Relaxed surfaces of CsY10O10 (I4/mmm)

Miller indices refer to the conventional cell with roughly a = 3.9 Å, c = 192.6 Å. A slab's termination, or an adsorbate's site, needn't be the most stable one. Unless it was free, the lattice is the bulk crystal's, which may come from another functional.

A (001) slab (6 Cs, 60 O and 60 Y atoms, net moment 1.8 μB), relaxed in r2SCAN+rVV10:
126
Lattice="5.5464 0 0 0 5.5464 0 0 0 112.7113" pbc="T T F"
Cs 0 0 8.305
Cs 2.773 0 12.983
Cs 0 2.773 12.983
Y 0 0 16.905
Y 2.773 2.773 16.904
O 1.387 1.387 17.923
O 4.16 1.387 17.923
O 1.387 4.16 17.923
O 4.16 4.16 17.923
Y 2.773 0 19.011
Y 0 2.773 19.011
Y 0 0 22.348
Y 2.773 2.773 22.348
O 1.387 1.387 23.405
O 4.16 1.387 23.405
O 1.387 4.16 23.405
O 4.16 4.16 23.405
Y 2.773 0 24.459
Y 0 2.773 24.459
Y 0 0 27.843
Y 2.773 2.773 27.843
O 1.387 1.387 28.898
O 4.16 1.387 28.898
O 1.387 4.16 28.898
O 4.16 4.16 28.898
Y 2.773 0 29.953
Y 0 2.773 29.953
Y 0 0 33.334
Y 2.773 2.773 33.334
O 1.387 1.387 34.389
O 4.16 1.387 34.389
O 1.387 4.16 34.389
O 4.16 4.16 34.389
Y 2.773 0 35.444
Y 0 2.773 35.444
Y 0 0 38.826
Y 2.773 2.773 38.826
O 1.387 1.387 39.881
O 4.16 1.387 39.881
O 1.387 4.16 39.881
O 4.16 4.16 39.881
Y 2.773 0 40.936
Y 0 2.773 40.936
Y 0 0 44.318
Y 2.773 2.773 44.318
O 1.387 1.387 45.373
O 4.16 1.387 45.373
O 1.387 4.16 45.373
O 4.16 4.16 45.373
Y 2.773 0 46.428
Y 0 2.773 46.428
Y 0 0 49.809
Y 2.773 2.773 49.809
O 1.387 1.387 50.864
O 4.16 1.387 50.864
O 1.387 4.16 50.864
O 4.16 4.16 50.864
Y 2.773 0 51.919
Y 0 2.773 51.919
Y 0 0 55.301
Y 2.773 2.773 55.301
O 1.387 1.387 56.356
O 4.16 1.387 56.356
O 1.387 4.16 56.356
O 4.16 4.16 56.356
Y 2.773 0 57.411
Y 0 2.773 57.411
Y 0 0 60.792
Y 2.773 2.773 60.792
O 1.387 1.387 61.847
O 4.16 1.387 61.847
O 1.387 4.16 61.847
O 4.16 4.16 61.847
Y 2.773 0 62.902
Y 0 2.773 62.902
Y 0 0 66.284
Y 2.773 2.773 66.284
O 1.387 1.387 67.339
O 4.16 1.387 67.339
O 1.387 4.16 67.339
O 4.16 4.16 67.339
Y 2.773 0 68.394
Y 0 2.773 68.394
Y 0 0 71.775
Y 2.773 2.773 71.775
O 1.387 1.387 72.83
O 4.16 1.387 72.83
O 1.387 4.16 72.83
O 4.16 4.16 72.83
Y 2.773 0 73.885
Y 0 2.773 73.885
Y 0 0 77.267
Y 2.773 2.773 77.267
O 1.387 1.387 78.322
O 4.16 1.387 78.322
O 1.387 4.16 78.322
O 4.16 4.16 78.322
Y 2.773 0 79.377
Y 0 2.773 79.377
Y 0 0 82.758
Y 2.773 2.773 82.758
O 1.387 1.387 83.814
O 4.16 1.387 83.814
O 1.387 4.16 83.814
O 4.16 4.16 83.814
Y 2.773 0 84.868
Y 0 2.773 84.868
Y 0 0 88.252
Y 2.773 2.773 88.252
O 1.387 1.387 89.307
O 4.16 1.387 89.307
O 1.387 4.16 89.307
O 4.16 4.16 89.307
Y 2.773 0 90.363
Y 0 2.773 90.363
Y 0 0 93.7
Y 2.773 2.773 93.7
O 1.387 1.387 94.789
O 4.16 1.387 94.789
O 1.387 4.16 94.789
O 4.16 4.16 94.789
Y 2.773 0 95.808
Y 0 2.773 95.806
Cs 0 0 99.728
Cs 2.773 2.773 99.728
Cs 0 2.773 104.407
